Relaxed point defects in LaAsOS2 (P21/c)

Each is one defect in a periodic cell, named by the atoms that it adds and removes. Nearby atoms may have rearranged, and its site needn't be the most stable one. Unless it was free, the lattice is the bulk crystal's, which may come from another functional.

O in place of one As atom (As15La16O17S32, charge -1), loosely relaxed in r2SCAN+rVV10:
80
Lattice="0 11.5189 0 0.2381 5.7595 -11.3434 -13.3565 0 0.1462" pbc="T T T"
O 0.233 12.959 -11.326
O -13.099 7.205 -11.187
O -13.066 10.09 -11.189
O -13.07 15.852 -11.175
S -4.826 9.08 -10.374
S -4.819 14.832 -10.353
S -2.395 5.762 -9.965
S -8.289 5.986 -9.959
As -8.295 8.237 -10.03
S -2.392 11.526 -9.969
La -0.982 8.652 -9.949
As -8.322 14.13 -9.855
La -0.978 14.432 -9.934
As -4.601 5.536 -9.816
La -11.797 5.787 -9.753
As -4.591 11.303 -9.835
S -10.471 8.666 -9.713
La -11.853 11.537 -9.733
S -10.524 14.399 -9.727
S -8.176 11.903 -9.367
O -13.128 10.082 -8.352
O -13.063 4.345 -8.332
O -13.14 7.206 -8.347
O -13.159 12.981 -8.345
S -4.933 5.359 -7.531
S -4.875 11.138 -7.54
La -1.053 5.754 -7.118
S -2.464 8.66 -7.139
La -1.046 11.522 -7.106
S -2.457 14.42 -7.141
As -4.659 8.904 -7.008
As -8.386 11.845 -7.016
As -4.66 14.658 -6.993
La -11.919 8.637 -6.894
S -10.581 11.482 -6.898
La -11.871 14.391 -6.89
S -10.513 5.829 -6.828
S -8.348 14.09 -6.673
O -8.812 6.111 -6.629
S -8.309 7.682 -6.472
O 0.112 7.205 -5.666
O -13.177 4.34 -5.523
O -13.182 10.097 -5.512
O -13.218 12.968 -5.517
S -4.925 3.302 -4.694
S -4.979 9.08 -4.719
As -8.453 2.513 -4.277
La -1.108 2.899 -4.281
S -2.518 5.769 -4.306
La -1.119 8.67 -4.276
S -2.538 11.518 -4.293
As -4.715 5.528 -4.163
As -8.478 8.267 -4.229
As -4.745 11.299 -4.153
S -10.647 2.943 -4.052
La -11.982 5.782 -4.054
La -11.931 11.55 -4.067
S -10.662 8.616 -4.007
S -8.44 11.861 -3.884
S -8.265 6.092 -3.587
O 0.041 7.214 -2.82
O -13.283 1.454 -2.683
O -13.253 4.322 -2.674
O -13.245 10.085 -2.682
S -4.99 5.357 -1.862
S -5.053 11.104 -1.864
S -2.58 2.887 -1.463
S -2.583 8.666 -1.458
La -1.19 5.753 -1.438
La -1.164 11.517 -1.44
As -4.779 3.126 -1.323
As -8.498 6.042 -1.293
As -4.781 8.881 -1.307
La -12.017 2.873 -1.233
S -10.704 5.777 -1.179
La -12.048 8.631 -1.224
S -10.753 11.481 -1.228
As -8.554 11.75 -1.093
S -8.462 2.536 -1.022
S -8.326 8.278 -0.856

O in place of one As atom (As15La16O17S32, charge -3), loosely relaxed in r2SCAN+rVV10:
80
Lattice="0 11.5189 0 0.2381 5.7595 -11.3434 -13.3565 0 0.1462" pbc="T T T"
O -13.049 7.19 -11.123
O -13.025 10.07 -11.139
O -13.096 12.921 -11.139
O -13.028 15.82 -11.124
S -4.878 9.031 -10.342
S -4.873 14.817 -10.34
S -7.927 6.264 -10.07
As -8.283 8.715 -9.995
S -2.381 5.713 -9.89
La -0.928 8.636 -9.883
S -2.431 11.473 -9.911
As -8.372 13.957 -9.908
La -0.942 14.374 -9.883
As -4.576 5.51 -9.788
As -4.633 11.258 -9.773
S -10.447 8.581 -9.667
La -11.769 11.514 -9.683
S -10.577 14.322 -9.688
O -9.195 5.607 -9.563
La -11.746 5.722 -9.574
S -8.294 11.776 -9.641
O -13.162 7.211 -8.303
O -13.077 10.047 -8.303
O -13.128 12.93 -8.301
O -13.154 15.777 -8.296
S -5.01 5.303 -7.53
S -4.988 11.071 -7.494
S -2.499 8.64 -7.093
La -0.98 11.487 -7.065
S -2.494 14.4 -7.099
La -0.974 5.735 -7.05
As -4.693 14.6 -6.961
As -4.697 8.849 -6.937
La -11.814 8.54 -6.81
S -10.644 11.47 -6.829
La -11.814 14.445 -6.83
S -10.667 5.751 -6.737
S -8.368 14.077 -6.664
As -8.424 11.488 -6.636
S -8.37 8.81 -6.438
O 0.111 4.276 -5.577
O 0.072 7.212 -5.577
O -13.218 12.945 -5.457
O -13.193 10.068 -5.449
S -4.962 3.278 -4.665
S -4.949 9.042 -4.634
As -8.406 2.515 -4.446
S -8.341 11.704 -4.293
La -1.093 2.868 -4.22
S -2.536 5.736 -4.246
As -8.477 8.572 -4.221
La -1.097 8.657 -4.209
S -2.521 11.504 -4.228
As -4.729 5.501 -4.126
La -11.903 5.761 -4.09
As -4.718 11.263 -4.11
S -10.602 2.836 -3.997
La -11.94 11.53 -4.032
S -10.703 8.695 -3.947
S -8.351 6.252 -3.778
O -13.25 1.433 -2.61
O -13.228 4.293 -2.626
O -13.291 7.207 -2.622
O -13.213 10.087 -2.602
S -5.056 5.308 -1.836
S -5.059 11.076 -1.821
As -8.481 6.187 -1.463
S -2.591 2.869 -1.399
La -1.118 5.733 -1.4
S -2.59 8.638 -1.398
As -4.787 3.091 -1.285
As -4.788 8.854 -1.278
La -1.099 11.497 -1.346
La -11.987 2.868 -1.182
S -10.686 5.777 -1.243
La -11.993 8.602 -1.171
As -8.43 12.119 -1.161
S -10.561 11.587 -1.11
S -8.5 2.909 -0.968
S -8.511 8.426 -0.962

O in place of one As atom (As15La16O17S32, charge -5), relaxed in r2SCAN+rVV10:
80
Lattice="0 11.5189 0 0.2381 5.7595 -11.3434 -13.3565 0 0.1462" pbc="T T T"
S -4.814 8.731 -10.648
As -4.542 5.288 -10.142
S -4.46 14.605 -10.055
S -8.43 5.592 -9.983
S -2.34 5.773 -10.019
La -0.972 8.634 -9.986
S -2.492 11.351 -9.956
La -1.053 14.384 -9.952
As -8.335 13.724 -9.876
La -11.863 5.72 -9.776
As -4.658 10.806 -9.765
S -10.542 14.313 -9.762
La -11.78 11.522 -9.749
S -8.502 11.552 -9.734
S -10.358 8.404 -9.456
As -8.458 7.467 -8.709
O 0.098 7.182 -8.514
O -13.108 10.075 -8.384
O -13.157 12.937 -8.382
O -13.132 15.819 -8.371
As -4.745 9.428 -7.573
S -2.617 8.82 -7.267
S -4.531 5.527 -7.249
O -9.008 6.509 -7.217
La -1.155 5.72 -7.15
La -1.07 11.526 -7.138
S -2.406 14.37 -7.132
As -4.625 14.851 -7.093
S -10.56 5.875 -7.009
La -11.992 8.615 -6.906
La -11.861 14.382 -6.944
S -10.627 11.494 -6.822
S -8.466 14.269 -6.659
S -4.886 11.465 -6.605
As -8.396 11.674 -6.54
S -8.045 9.172 -6.154
O 0.017 7.211 -5.689
O 0.072 10.086 -5.675
O -13.155 4.36 -5.576
O -13.221 12.977 -5.546
S -4.778 3.216 -4.64
As -8.463 2.747 -4.418
La -1.097 2.903 -4.305
As -4.702 5.441 -4.287
S -2.485 5.766 -4.29
La -1.208 8.663 -4.278
As -4.695 11.292 -4.296
S -2.468 11.553 -4.268
S -8.319 11.955 -4.23
S -10.687 2.937 -4.096
La -11.987 5.798 -4.122
S -10.736 8.696 -4.058
La -12 11.525 -4.095
As -8.482 8.745 -4.013
S -4.822 9.054 -4.019
S -8.244 6.422 -3.803
O 0.038 7.193 -2.856
O -13.27 1.45 -2.697
O -13.211 4.313 -2.706
O -13.295 10.071 -2.699
S -4.949 5.299 -1.902
As -4.76 3.071 -1.588
As -4.733 8.922 -1.578
S -2.522 2.863 -1.541
As -8.477 6.092 -1.495
S -2.525 8.571 -1.485
La -1.153 5.703 -1.449
La -1.194 11.504 -1.444
La -11.931 2.826 -1.267
S -10.699 5.763 -1.338
La -12.063 8.607 -1.253
S -4.793 11.153 -1.289
S -10.756 11.44 -1.286
S -8.648 2.594 -1.082
S -8.395 8.283 -0.903
As -8.567 11.963 -0.946
O -0.018 7.144 0.001
O -13.296 1.428 0.128
O -13.201 4.28 0.139
O -13.349 10.029 0.136

O in place of one As atom (As15La16O17S32, charge -2, atomic moments summing to 0.6 μB), loosely relaxed in r2SCAN+rVV10:
80
Lattice="0 11.5189 0 0.2381 5.7595 -11.3434 -13.3565 0 0.1462" pbc="T T T"
O -13.059 7.198 -11.126
O -13.045 10.076 -11.134
O -13.112 12.941 -11.131
O -13.04 15.837 -11.127
S -4.836 9.041 -10.333
S -4.866 14.82 -10.349
S -7.945 6.297 -10.012
As -8.281 8.724 -10.015
S -2.383 5.725 -9.899
La -0.953 8.642 -9.885
S -2.406 11.495 -9.919
As -8.377 14.154 -9.907
La -0.958 14.401 -9.886
As -4.581 5.513 -9.79
As -4.607 11.276 -9.788
S -10.448 8.618 -9.679
La -11.816 11.525 -9.676
S -10.592 14.354 -9.675
La -11.772 5.747 -9.617
O -9.237 5.667 -9.525
S -8.169 11.982 -9.462
O -13.123 4.294 -8.276
O -13.161 7.207 -8.292
O -13.098 10.059 -8.295
O -13.152 12.953 -8.288
S -4.997 5.312 -7.527
S -4.917 11.112 -7.497
S -2.485 8.64 -7.087
La -1.012 11.491 -7.053
S -2.469 14.411 -7.091
La -1.022 5.743 -7.047
As -4.681 8.881 -6.959
As -4.669 14.616 -6.958
S -10.596 11.46 -6.863
La -11.849 8.56 -6.81
As -8.391 11.765 -6.839
La -11.861 14.408 -6.832
S -10.571 5.813 -6.7
S -8.361 14.062 -6.71
S -8.64 7.819 -6.591
O 0.074 7.198 -5.583
O -13.176 10.081 -5.451
O -13.204 12.949 -5.458
O -13.201 4.306 -5.445
S -4.961 3.283 -4.666
S -4.978 9.079 -4.67
As -8.409 2.522 -4.377
As -8.496 8.288 -4.449
S -8.327 11.803 -4.267
La -1.084 2.877 -4.218
S -2.538 5.744 -4.244
La -1.091 8.661 -4.21
S -2.507 11.505 -4.233
As -4.734 5.504 -4.118
As -4.712 11.291 -4.116
S -10.607 2.861 -4.016
La -11.931 5.774 -4.029
S -10.666 8.652 -3.962
La -11.909 11.526 -4.028
S -8.37 6.1 -3.647
O -13.236 1.434 -2.62
O -13.235 4.302 -2.621
O -13.29 7.209 -2.612
O -13.191 10.089 -2.609
S -5.047 5.315 -1.827
S -5.04 11.093 -1.829
S -2.581 2.875 -1.409
La -1.149 5.742 -1.39
As -8.502 6.151 -1.351
S -2.581 8.649 -1.405
La -1.112 11.506 -1.366
As -4.779 3.095 -1.283
As -4.78 8.869 -1.292
La -11.992 2.871 -1.176
S -10.706 5.768 -1.154
La -11.994 8.614 -1.161
S -10.551 11.583 -1.107
As -8.407 12.073 -1.133
S -8.474 2.872 -0.992
S -8.527 8.408 -0.961

O in place of one As atom (As15La16O17S32, charge -4, atomic moments summing to 0.7 μB), relaxed in r2SCAN+rVV10:
80
Lattice="0 11.5189 0 0.2381 5.7595 -11.3434 -13.3565 0 0.1462" pbc="T T T"
O 0.208 12.903 -11.341
S -4.811 8.729 -10.648
As -4.545 5.288 -10.144
S -4.466 14.602 -10.052
S -8.344 5.605 -10.004
S -2.34 5.77 -10.017
La -0.992 8.631 -9.986
S -2.499 11.355 -9.952
La -1.08 14.385 -9.956
As -8.326 13.744 -9.86
La -11.885 5.721 -9.777
As -4.662 10.8 -9.76
La -11.817 11.52 -9.756
S -10.525 14.307 -9.758
S -8.444 11.57 -9.658
S -10.35 8.389 -9.49
As -8.432 7.499 -8.761
O 0.103 7.181 -8.513
O -13.115 10.072 -8.381
O -13.173 12.935 -8.384
O -13.137 15.817 -8.371
As -4.748 9.431 -7.565
S -2.622 8.818 -7.254
S -4.536 5.539 -7.244
O -8.972 6.533 -7.243
La -1.168 5.721 -7.149
La -1.093 11.523 -7.135
S -2.411 14.372 -7.131
As -4.627 14.865 -7.087
S -10.499 5.875 -7.016
La -11.998 8.614 -6.909
La -11.902 14.377 -6.947
S -10.633 11.506 -6.827
S -4.906 11.472 -6.604
S -8.416 14.189 -6.648
As -8.426 11.709 -6.544
S -8.097 9.146 -6.202
O 0.026 7.207 -5.692
O 0.073 10.082 -5.68
O -13.157 4.357 -5.574
O -13.231 12.974 -5.546
S -4.783 3.226 -4.636
As -8.46 2.713 -4.355
La -1.117 2.902 -4.302
As -4.697 5.453 -4.288
S -2.478 5.767 -4.295
La -1.217 8.661 -4.282
As -4.699 11.3 -4.296
S -2.472 11.551 -4.271
S -8.317 11.938 -4.226
S -10.673 2.937 -4.111
La -12.003 5.798 -4.113
S -10.723 8.687 -4.051
La -12.022 11.522 -4.091
As -8.477 8.75 -4.031
S -4.851 9.066 -4.017
S -8.189 6.442 -3.792
O 0.034 7.191 -2.855
O 0.057 10.069 -2.846
O -13.276 1.449 -2.698
O -13.212 4.313 -2.705
S -4.925 5.309 -1.899
As -4.758 3.078 -1.591
As -4.744 8.924 -1.577
S -2.522 2.859 -1.542
La -1.177 5.704 -1.453
As -8.445 6.089 -1.498
S -2.533 8.575 -1.492
La -1.212 11.502 -1.446
La -11.954 2.828 -1.269
S -10.667 5.769 -1.325
La -12.083 8.606 -1.25
S -4.801 11.155 -1.282
S -10.755 11.441 -1.28
S -8.627 2.586 -1.117
As -8.57 11.948 -0.969
S -8.325 8.27 -0.861
O 0.001 10.028 -0.008
O -13.306 1.428 0.128
O -13.216 4.28 0.138

S in place of one La atom (As16La15O16S33, charge +1), loosely relaxed in r2SCAN+rVV10:
80
Lattice="0 11.5189 0 0.2381 5.7595 -11.3434 -13.3565 0 0.1462" pbc="T T T"
O 0.139 6.904 -11.09
O 0.215 16.063 -11.128
S -4.709 8.994 -10.311
S -4.764 14.719 -10.334
S -2.535 5.786 -10
La -1.125 8.696 -9.958
S -2.387 11.517 -9.973
La -1.138 14.36 -9.968
As -8.351 8.488 -9.932
As -8.368 14.165 -9.893
As -4.708 5.452 -9.81
S -12.649 5.761 -9.77
As -4.597 11.232 -9.81
S -10.533 8.699 -9.715
La -11.879 11.52 -9.748
S -10.549 14.338 -9.727
S -8.009 6.294 -9.323
S -8.061 11.931 -9.346
O 0.139 4.584 -8.777
O 0.138 6.948 -8.749
O 0.163 13.045 -8.503
O -13.156 9.996 -8.359
S -4.852 5.321 -7.478
S -4.854 11.089 -7.508
La -1.194 5.752 -7.089
As -8.404 6.072 -7.063
S -2.439 8.645 -7.133
La -1.023 11.506 -7.092
As -8.388 11.798 -7.062
S -2.434 14.38 -7.141
As -4.657 8.866 -6.962
As -4.648 14.623 -6.952
S -10.582 5.772 -6.911
La -11.859 8.594 -6.936
S -10.599 11.513 -6.898
La -11.858 14.41 -6.936
S -8.275 14.039 -6.575
S -8.255 8.31 -6.491
O 0.106 7.195 -5.774
O -13.199 4.324 -5.637
O -13.139 10.072 -5.507
O -13.175 12.963 -5.506
S -4.883 9.019 -4.658
S -4.874 3.235 -4.646
As -8.436 2.635 -4.255
La -1.086 2.885 -4.287
S -2.504 5.744 -4.286
La -1.095 8.648 -4.295
S -2.494 11.516 -4.347
As -8.458 8.409 -4.19
As -4.7 11.251 -4.157
As -4.713 5.466 -4.13
La -11.955 5.768 -4.119
S -10.647 2.886 -4.049
S -10.669 8.645 -4.03
La -11.96 11.529 -4.023
S -8.278 6.165 -3.682
S -8.259 11.932 -3.73
O 0.041 1.442 -2.727
O -13.19 4.293 -2.709
O -13.254 7.205 -2.71
O -13.28 10.069 -2.599
S -4.971 5.316 -1.828
S -4.895 11.115 -1.84
S -2.544 2.87 -1.487
La -1.149 5.729 -1.487
S -2.553 8.604 -1.475
La -1.327 11.486 -1.506
As -8.517 6.023 -1.375
As -8.542 11.791 -1.385
As -4.756 3.092 -1.28
As -4.76 8.873 -1.301
La -11.971 2.832 -1.208
S -10.728 5.762 -1.224
La -12.017 8.651 -1.195
S -10.706 11.503 -1.2
S -8.4 2.527 -0.92
S -8.352 8.249 -0.869
O -0.03 7.241 -0.002
O -13.333 4.238 0.138

S in place of one La atom (As16La15O16S33, charge +3), loosely relaxed in r2SCAN+rVV10:
80
Lattice="0 11.5189 0 0.2381 5.7595 -11.3434 -13.3565 0 0.1462" pbc="T T T"
O 0.226 13.004 -11.329
O -13.082 10 -11.179
O 0.141 6.896 -11.061
O 0.222 16.069 -11.109
S -4.683 8.965 -10.292
S -4.78 14.673 -10.315
S -2.574 5.767 -9.969
As -8.315 8.538 -9.998
S -2.382 11.503 -9.956
As -8.364 14.183 -9.968
La -1.143 14.352 -9.957
La -1.133 8.691 -9.937
S -12.644 5.755 -9.759
As -4.595 11.204 -9.785
As -4.736 5.368 -9.734
S -10.492 8.719 -9.701
La -11.881 11.532 -9.736
S -10.532 14.37 -9.724
S -8.272 6.281 -9.496
S -8.06 11.958 -9.422
O 0.142 4.595 -8.771
O 0.163 6.948 -8.726
O 0.173 13.039 -8.491
O -13.139 10.001 -8.344
S -4.846 11.061 -7.483
S -4.881 5.267 -7.419
As -8.404 6.211 -7.215
La -1.192 5.747 -7.064
S -2.423 8.635 -7.107
La -1.034 11.5 -7.071
As -8.346 11.854 -7.124
S -2.441 14.372 -7.137
S -10.515 5.74 -6.891
La -11.875 8.598 -6.921
As -4.644 8.841 -6.943
S -10.547 11.504 -6.902
La -11.871 14.394 -6.912
As -4.662 14.557 -6.914
S -8.322 8.397 -6.596
S -8.366 14.101 -6.643
O -13.183 4.323 -5.622
O -13.221 7.181 -5.606
O -13.129 10.065 -5.493
O -13.165 12.953 -5.489
S -4.837 3.184 -4.607
S -4.893 8.985 -4.643
As -8.43 2.667 -4.318
La -1.092 2.88 -4.27
S -2.511 5.733 -4.27
La -1.091 8.636 -4.272
S -2.504 11.488 -4.326
As -8.446 8.432 -4.239
As -4.716 5.415 -4.081
La -11.951 5.764 -4.084
As -4.712 11.212 -4.124
S -10.631 2.896 -4.025
S -10.643 8.659 -4.036
La -11.958 11.524 -4.014
S -8.347 6.177 -3.767
S -8.268 11.955 -3.826
O -13.185 4.284 -2.69
O -13.233 7.201 -2.686
O -13.298 1.425 -2.565
O -13.261 10.071 -2.581
S -4.962 5.296 -1.782
S -4.898 11.078 -1.803
S -2.536 2.853 -1.471
La -1.152 5.724 -1.469
S -2.554 8.594 -1.456
La -1.336 11.479 -1.49
As -8.493 11.901 -1.487
As -8.482 6.087 -1.433
As -4.752 3.067 -1.262
As -4.768 8.833 -1.294
La -11.994 2.827 -1.185
S -10.675 5.749 -1.193
La -12.007 8.653 -1.187
S -10.625 11.506 -1.155
S -8.476 2.631 -0.992
S -8.411 8.324 -0.949

S in place of one La atom (As16La15O16S33, charge -1), loosely relaxed in r2SCAN+rVV10:
80
Lattice="0 11.5189 0 0.2381 5.7595 -11.3434 -13.3565 0 0.1462" pbc="T T T"
O 0.183 12.987 -11.336
O -13.082 15.841 -11.05
S -4.879 9.018 -10.373
S -4.752 14.69 -10.348
La -0.975 8.599 -9.958
S -2.429 11.427 -9.98
La -1.214 14.241 -9.964
S -2.403 5.672 -9.938
As -8.39 8.514 -9.926
As -8.337 14.152 -9.883
S -12.78 5.352 -9.773
As -4.617 5.425 -9.85
As -4.643 11.225 -9.816
S -10.559 8.679 -9.705
La -11.872 11.529 -9.745
S -10.504 14.331 -9.731
S -7.976 6.332 -9.297
S -8.033 11.916 -9.326
O 0.126 13.006 -8.516
O -13.13 15.829 -8.52
O -13.123 10.116 -8.352
O -0.006 7.351 -8.31
S -4.939 5.278 -7.55
S -4.898 11.099 -7.513
La -1.112 5.819 -7.101
S -2.513 8.643 -7.104
La -1.053 11.481 -7.109
S -2.467 14.378 -7.139
As -8.419 6.075 -7.046
As -8.355 11.785 -7.036
As -4.672 14.602 -6.962
S -10.584 5.77 -6.907
La -11.927 8.582 -6.93
As -4.699 8.87 -6.943
S -10.559 11.529 -6.895
La -11.873 14.384 -6.945
S -8.2 14.031 -6.571
S -8.232 8.312 -6.469
O -13.176 4.316 -5.618
O 0.109 7.171 -5.597
O -13.192 12.953 -5.563
O -13.192 10.071 -5.491
S -4.931 3.284 -4.664
S -4.98 9.069 -4.637
As -8.428 2.65 -4.255
La -1.099 2.887 -4.327
S -2.526 5.755 -4.307
S -2.524 11.506 -4.309
As -4.73 5.52 -4.173
As -8.461 8.42 -4.179
La -1.1 8.643 -4.243
S -10.631 2.863 -4.079
La -11.963 5.755 -4.088
As -4.726 11.288 -4.12
La -11.976 11.518 -4.06
S -10.659 8.631 -4.01
S -8.233 6.18 -3.666
S -8.196 11.955 -3.717
O 0.046 12.943 -2.909
O -13.239 4.294 -2.723
O -13.255 7.195 -2.653
O -13.254 10.067 -2.592
S -5.023 5.379 -1.872
S -4.96 11.104 -1.814
S -2.647 2.899 -1.494
La -1.168 5.712 -1.468
S -2.568 8.609 -1.486
La -1.238 11.578 -1.469
As -8.48 6.011 -1.363
As -8.555 11.799 -1.38
As -4.837 3.141 -1.338
As -4.763 8.859 -1.32
La -12.034 2.816 -1.208
S -10.683 5.765 -1.216
La -12.006 8.613 -1.2
S -10.707 11.488 -1.227
S -8.422 2.531 -0.917
S -8.275 8.237 -0.852
O -0.156 1.571 -0.202
O -13.301 4.36 0.137

S in place of one La atom (As16La15O16S33, charge +2, atomic moments summing to 0.7 μB), loosely relaxed in r2SCAN+rVV10:
80
Lattice="0 11.5189 0 0.2381 5.7595 -11.3434 -13.3565 0 0.1462" pbc="T T T"
O 0.216 13.007 -11.338
O -13.085 9.996 -11.191
O 0.139 6.898 -11.074
O 0.215 16.068 -11.121
S -4.713 8.991 -10.318
S -4.774 14.709 -10.33
S -2.56 5.78 -9.979
As -8.31 8.517 -9.951
La -1.134 8.694 -9.953
S -2.384 11.511 -9.966
La -1.145 14.357 -9.966
As -8.362 14.152 -9.925
As -4.73 5.419 -9.771
S -12.647 5.759 -9.769
As -4.593 11.22 -9.79
S -10.493 8.678 -9.71
La -11.885 11.529 -9.748
S -10.534 14.354 -9.729
S -8.168 6.26 -9.406
S -8.054 11.929 -9.369
O 0.143 4.594 -8.779
O 0.16 6.948 -8.74
O 0.164 13.04 -8.501
O -13.148 10 -8.356
S -4.886 5.296 -7.45
S -4.851 11.081 -7.488
La -1.197 5.75 -7.079
As -8.418 6.174 -7.15
S -2.432 8.638 -7.125
La -1.04 11.504 -7.084
As -8.363 11.821 -7.077
S -2.441 14.382 -7.142
As -4.653 8.853 -6.965
S -10.545 5.749 -6.897
La -11.88 8.607 -6.928
S -10.571 11.507 -6.906
La -11.871 14.39 -6.922
As -4.66 14.591 -6.939
S -8.304 14.066 -6.588
S -8.255 8.356 -6.536
O -13.19 4.324 -5.636
O -13.232 7.186 -5.623
O -13.139 10.068 -5.506
O -13.178 12.958 -5.501
S -4.887 9.016 -4.662
S -4.873 3.219 -4.637
As -8.427 2.661 -4.26
La -1.1 2.884 -4.284
S -2.505 5.74 -4.28
La -1.098 8.642 -4.285
S -2.498 11.503 -4.337
As -8.455 8.418 -4.196
As -4.712 5.448 -4.108
La -11.961 5.765 -4.093
As -4.707 11.245 -4.137
S -10.64 2.886 -4.04
S -10.655 8.649 -4.041
La -11.966 11.528 -4.023
S -8.217 11.953 -3.754
S -8.292 6.17 -3.721
O 0.041 1.435 -2.723
O -13.195 4.289 -2.703
O -13.247 7.206 -2.7
O -13.276 10.073 -2.593
S -4.978 5.312 -1.81
S -4.905 11.104 -1.819
S -2.543 2.868 -1.48
La -1.155 5.728 -1.478
S -2.554 8.599 -1.468
La -1.341 11.484 -1.501
As -8.499 6.025 -1.399
As -8.518 11.823 -1.425
As -4.761 3.079 -1.289
As -4.764 8.861 -1.307
La -11.989 2.828 -1.208
S -10.705 5.76 -1.208
La -12.018 8.66 -1.195
S -10.674 11.518 -1.191
S -8.37 2.557 -0.918
S -8.345 8.256 -0.897

La in place of one O atom (As16La17O15S32, charge +5), loosely relaxed in r2SCAN+rVV10:
80
Lattice="0 11.5189 0 0.2381 5.7595 -11.3434 -13.3565 0 0.1462" pbc="T T T"
O -0.145 7.256 -11.31
O -13 10.188 -10.812
S -4.972 8.975 -10.46
S -4.809 14.51 -10.408
La -1.991 8.139 -10.336
S -2.529 5.442 -9.951
La -0.958 14.347 -9.969
As -4.777 5.198 -9.858
As -8.302 8.478 -9.851
S -2.297 11.24 -9.9
La -11.351 11.969 -9.93
As -8.191 14.286 -9.938
La -12.01 5.846 -9.784
As -4.555 11.17 -9.819
S -10.412 14.667 -9.736
S -10.565 8.669 -9.576
S -8.067 6.265 -9.357
S -8.112 12.028 -9.418
La -13.121 9.669 -8.618
O 0.093 7.489 -8.524
O -13.126 12.678 -8.376
O -13.128 15.831 -8.357
S -5.105 5.182 -7.594
S -4.891 11.07 -7.542
S -2.429 8.626 -7.287
La -0.987 5.77 -7.053
As -8.305 6.01 -7.068
As -8.357 11.806 -7.099
S -2.461 14.53 -7.145
As -4.663 8.84 -7.02
S -10.581 11.409 -6.968
S -10.518 5.654 -6.9
La -1.396 11.792 -6.931
La -11.921 14.361 -6.872
As -4.705 14.55 -6.947
S -8.364 14.016 -6.555
S -8.151 8.257 -6.491
La -11.292 8.388 -6.443
O -13.113 10.056 -6.105
O 0.042 12.976 -5.652
O -13.158 4.323 -5.482
O -12.998 7.196 -5.487
S -4.914 3.302 -4.675
S -4.802 8.953 -4.72
La -1.082 8.602 -4.383
S -2.459 5.784 -4.297
S -2.572 11.518 -4.298
As -8.469 2.647 -4.214
La -1.169 2.955 -4.23
As -4.679 5.542 -4.205
As -8.182 8.406 -4.162
As -4.788 11.179 -4.134
La -11.975 11.615 -4.102
S -10.674 2.868 -3.98
La -11.93 5.696 -3.955
S -10.404 8.733 -3.836
S -8.121 6.182 -3.692
S -8.271 11.949 -3.641
O -13.241 10.084 -2.882
O 0.027 1.448 -2.812
O -13.265 7.215 -2.686
O -13.269 4.319 -2.531
S -4.966 5.425 -1.877
S -4.995 11.006 -1.843
S -2.803 2.824 -1.67
La -1.274 11.417 -1.57
As -5.02 3.19 -1.472
S -2.533 8.564 -1.492
La -1.138 5.81 -1.37
As -8.347 6.092 -1.379
As -4.757 8.75 -1.39
S -10.569 5.762 -1.262
La -12.012 8.732 -1.308
As -8.564 11.859 -1.335
S -10.781 11.602 -1.203
La -12.154 2.859 -1.111
S -8.297 8.341 -0.898
S -8.473 2.587 -0.806
O -13.171 7.266 0.143
O -13.354 10.124 0.105

La in place of one S atom (As16La17O16S31, charge +1), loosely relaxed in r2SCAN+rVV10:
80
Lattice="0 11.5189 0 0.2381 5.7595 -11.3434 -13.3565 0 0.1462" pbc="T T T"
O -13.056 10.094 -11.19
S -7.394 7.01 -11.033
S -5.115 15.105 -10.512
S -4.847 9.184 -10.397
As -8.24 13.506 -10.116
La -1.04 8.711 -9.959
S -2.407 11.582 -9.976
La -0.996 14.394 -9.952
As -4.501 5.723 -9.931
S -2.323 5.726 -9.943
As -4.622 11.386 -9.86
La -12.006 5.803 -9.815
S -8.443 11.41 -9.783
La -11.811 11.538 -9.768
S -10.313 14.507 -9.794
S -10.343 8.417 -9.653
As -8.19 8.205 -9.242
La -7.986 4.809 -9.124
O 0.159 7.251 -8.517
O -13.098 4.326 -8.355
O -13.097 10.104 -8.38
O -13.116 12.98 -8.372
S -5.188 5.287 -7.739
S -4.946 11.164 -7.577
S -2.513 8.665 -7.174
S -2.516 14.508 -7.174
S -10.296 5.819 -7.147
La -1.034 5.78 -7.11
La -1.041 11.537 -7.14
As -4.707 8.951 -6.995
As -4.712 14.589 -7.014
As -8.237 6.655 -6.854
La -11.923 8.667 -6.924
S -10.583 11.571 -6.874
La -11.894 14.397 -6.918
As -8.392 11.865 -6.696
S -8.38 14.241 -6.716
S -8.356 8.783 -6.261
O -13.154 4.353 -5.541
O -13.203 7.229 -5.54
O -13.199 10.108 -5.539
O -13.225 13.001 -5.545
S -5.021 3.369 -4.752
S -4.973 9.155 -4.704
As -8.405 2.673 -4.359
S -2.501 11.569 -4.384
S -8.292 11.908 -4.353
La -1.127 2.923 -4.309
S -2.538 5.782 -4.347
La -1.157 8.683 -4.308
As -4.71 11.4 -4.263
As -4.742 5.605 -4.223
La -11.993 5.803 -4.079
La -11.99 11.557 -4.079
S -10.577 2.941 -4.033
S -10.706 8.69 -3.955
S -8.339 6.203 -3.87
As -8.504 8.499 -3.926
O 0.006 7.227 -2.852
O 0.047 10.111 -2.85
O -13.292 1.465 -2.7
O -13.275 4.334 -2.703
S -4.959 11.28 -1.961
S -5.027 5.459 -1.924
As -8.553 5.704 -1.565
S -2.631 2.929 -1.5
La -1.201 5.771 -1.456
La -1.262 11.531 -1.502
As -4.821 3.239 -1.356
S -2.681 8.688 -1.445
As -4.869 9.044 -1.448
La -12.087 2.881 -1.253
S -10.757 5.72 -1.305
La -12.11 8.663 -1.253
S -10.683 11.505 -1.13
S -8.182 7.889 -1.038
As -8.524 11.031 -0.805
O -0.07 1.476 -0.025
O -0.055 10.089 -0.027
O -13.338 7.198 0.146
